Relaxed structures: F-43m NiMnSb(100) on Fm-3m Cu(100)

2 cells of NiMnSb(100) on 5 of Cu(100), with [010] along [01-3]; the film is strained by −3.8% and −3.8% in the plane and +4.2% along its normal. The learned potential PET-MAD placed the film on the substrate, for up to three pairs of terminations. DFT then relaxed up to 6 Å on each side of the interface, with the rest of the substrate held and the rest of the film rigid, and the same atoms of each slab alone.

The interface (35 Cu, 8 Mn, 8 Ni and 8 Sb atoms), relaxed in r2SCAN+rVV10:
59
Lattice="2.5239 5.0479 0 -5.0479 2.5239 0 0 0 35.84" pbc="T T F"
Cu -2.524 2.523 6.512
Cu 0 2.523 6.512
Cu -2.524 5.047 6.512
Cu 0 5.047 6.512
Cu -2.524 7.57 6.512
Cu -1.263 1.261 8.23
Cu -3.787 3.784 8.23
Cu -1.263 3.784 8.23
Cu 1.261 3.784 8.23
Cu -1.263 6.308 8.23
Cu 0.001 0.001 10.008
Cu -2.523 2.525 10.008
Cu 0.001 2.525 10.008
Cu -2.523 5.049 10.008
Cu 0.001 5.049 10.008
Cu -1.262 1.262 11.762
Cu -3.786 3.786 11.762
Cu -1.262 3.786 11.762
Cu 1.262 3.786 11.762
Cu -1.262 6.31 11.762
Cu -5.029 2.524 13.522
Cu -2.519 2.502 13.521
Cu -0.019 5.046 13.523
Cu -2.529 5.067 13.523
Cu 0.001 2.523 13.611
Cu -1.373 1.19 15.284
Cu -3.715 3.668 15.278
Cu -1.334 3.897 15.278
Cu 1.373 3.859 15.285
Cu -1.262 6.307 15.518
Cu 0.002 2.523 16.547
Cu -0.004 0.181 17.227
Cu -2.32 2.511 17.233
Cu 0 4.863 17.229
Cu -2.727 5.049 17.229
Ni -1.268 6.307 18.65
Ni -0.011 2.519 18.734
Mn -1.905 1.891 20.109
Mn -3.161 5.674 20.107
Sb -4.426 3.137 20.154
Sb -0.64 4.426 20.153
Ni -2.533 3.783 21.665
Ni 1.253 5.044 21.674
Sb -1.902 1.889 23.196
Mn -4.425 3.152 23.185
Mn -0.642 4.413 23.185
Sb -3.165 5.675 23.196
Ni -0.01 2.521 24.717
Ni -1.272 6.306 24.717
Mn -1.903 1.889 26.245
Sb -4.426 3.151 26.245
Sb -0.641 4.413 26.245
Mn -3.164 5.675 26.245
Ni -2.533 3.783 27.773
Ni 1.252 5.045 27.773
Sb -1.903 1.889 29.301
Mn -4.426 3.151 29.301
Mn -0.641 4.413 29.301
Sb -3.164 5.675 29.301

The strained slab of F-43m NiMnSb(100) alone (8 Mn, 8 Ni and 8 Sb atoms), relaxed in r2SCAN+rVV10:
24
Lattice="2.5239 5.0479 0 -5.0479 2.5239 0 0 0 24" pbc="T T F"
Ni -0.011 2.521 6.765
Ni -1.273 6.306 6.765
Sb -4.428 3.151 8.145
Sb -0.642 4.413 8.145
Mn -1.904 1.89 8.213
Mn -3.166 5.676 8.213
Ni -2.535 3.782 9.701
Ni 1.251 5.045 9.701
Sb -1.904 1.89 11.241
Mn -4.428 3.152 11.204
Mn -0.642 4.414 11.204
Sb -3.166 5.676 11.241
Ni -0.011 2.521 12.764
Ni -1.273 6.307 12.764
Mn -1.904 1.89 14.292
Sb -4.428 3.152 14.292
Sb -0.642 4.414 14.292
Mn -3.166 5.676 14.292
Ni -2.535 3.783 15.82
Ni 1.251 5.045 15.82
Sb -1.904 1.89 17.348
Mn -4.428 3.152 17.348
Mn -0.642 4.414 17.348
Sb -3.166 5.676 17.348

The interface (35 Cu, 8 Mn, 8 Ni and 8 Sb atoms), relaxed in r2SCAN+rVV10:
59
Lattice="2.5239 5.0479 0 -5.0479 2.5239 0 0 0 38.4" pbc="T T F"
Cu -2.524 2.523 7.439
Cu 0 2.523 7.439
Cu -2.524 5.047 7.439
Cu 0 5.047 7.439
Cu -2.524 7.57 7.439
Cu -1.263 1.261 9.157
Cu -3.787 3.784 9.157
Cu -1.263 3.784 9.157
Cu 1.261 3.784 9.157
Cu -1.263 6.308 9.157
Cu 0.001 0.001 10.935
Cu -2.523 2.525 10.935
Cu 0.001 2.525 10.935
Cu -2.523 5.049 10.935
Cu 0.001 5.049 10.935
Cu -1.262 1.262 12.688
Cu -3.786 3.786 12.688
Cu -1.262 3.786 12.688
Cu 1.262 3.786 12.688
Cu -1.262 6.31 12.688
Cu -2.523 2.524 14.459
Cu 0.002 2.534 14.455
Cu -2.535 5.046 14.454
Cu 0.013 5.05 14.454
Cu -2.524 7.562 14.454
Cu -1.232 1.24 16.214
Cu -3.813 3.807 16.214
Cu -1.238 3.805 16.202
Cu -1.283 6.29 16.202
Cu 1.264 3.786 16.285
Cu -2.522 2.523 17.806
Cu -2.55 5.008 18.018
Cu 0.03 5.086 18.015
Cu -0.049 2.561 18.056
Cu -2.472 7.535 18.057
Mn 1.264 3.793 20.14
Sb 0.008 1.268 20.335
Mn -2.512 2.536 20.264
Sb -1.256 5.061 20.325
Ni -3.147 4.432 21.83
Ni 0.637 5.684 21.83
Sb -2.517 2.534 23.346
Sb 1.269 3.796 23.334
Mn 0.007 1.272 23.36
Mn -1.255 5.058 23.367
Ni -0.622 3.164 24.876
Ni -1.889 6.951 24.876
Sb 0.007 1.272 26.405
Mn -2.517 2.534 26.405
Mn 1.269 3.796 26.405
Sb -1.255 5.058 26.405
Ni -3.148 4.427 27.933
Ni 0.638 5.689 27.933
Mn 0.007 1.272 29.461
Sb -2.517 2.534 29.461
Sb 1.269 3.796 29.461
Mn -1.255 5.058 29.461
Ni -0.624 3.165 30.989
Ni -1.886 6.951 30.989

The strained slab of F-43m NiMnSb(100) alone (8 Mn, 8 Ni and 8 Sb atoms), relaxed in r2SCAN+rVV10:
24
Lattice="2.5239 5.0479 0 -5.0479 2.5239 0 0 0 24" pbc="T T F"
Sb 0.007 1.272 6.608
Sb -1.255 5.058 6.608
Mn -2.517 2.534 6.697
Mn 1.269 3.796 6.697
Ni -3.148 4.427 8.19
Ni 0.637 5.689 8.19
Mn 0.007 1.272 9.66
Sb -2.517 2.534 9.725
Sb 1.269 3.796 9.725
Mn -1.255 5.058 9.66
Ni -0.624 3.165 11.236
Ni -1.886 6.951 11.236
Sb 0.007 1.272 12.764
Mn -2.517 2.534 12.764
Mn 1.269 3.796 12.764
Sb -1.255 5.058 12.764
Ni -3.148 4.427 14.292
Ni 0.638 5.689 14.292
Mn 0.007 1.272 15.82
Sb -2.517 2.534 15.82
Sb 1.269 3.796 15.82
Mn -1.255 5.058 15.82
Ni -0.624 3.165 17.348
Ni -1.886 6.951 17.348
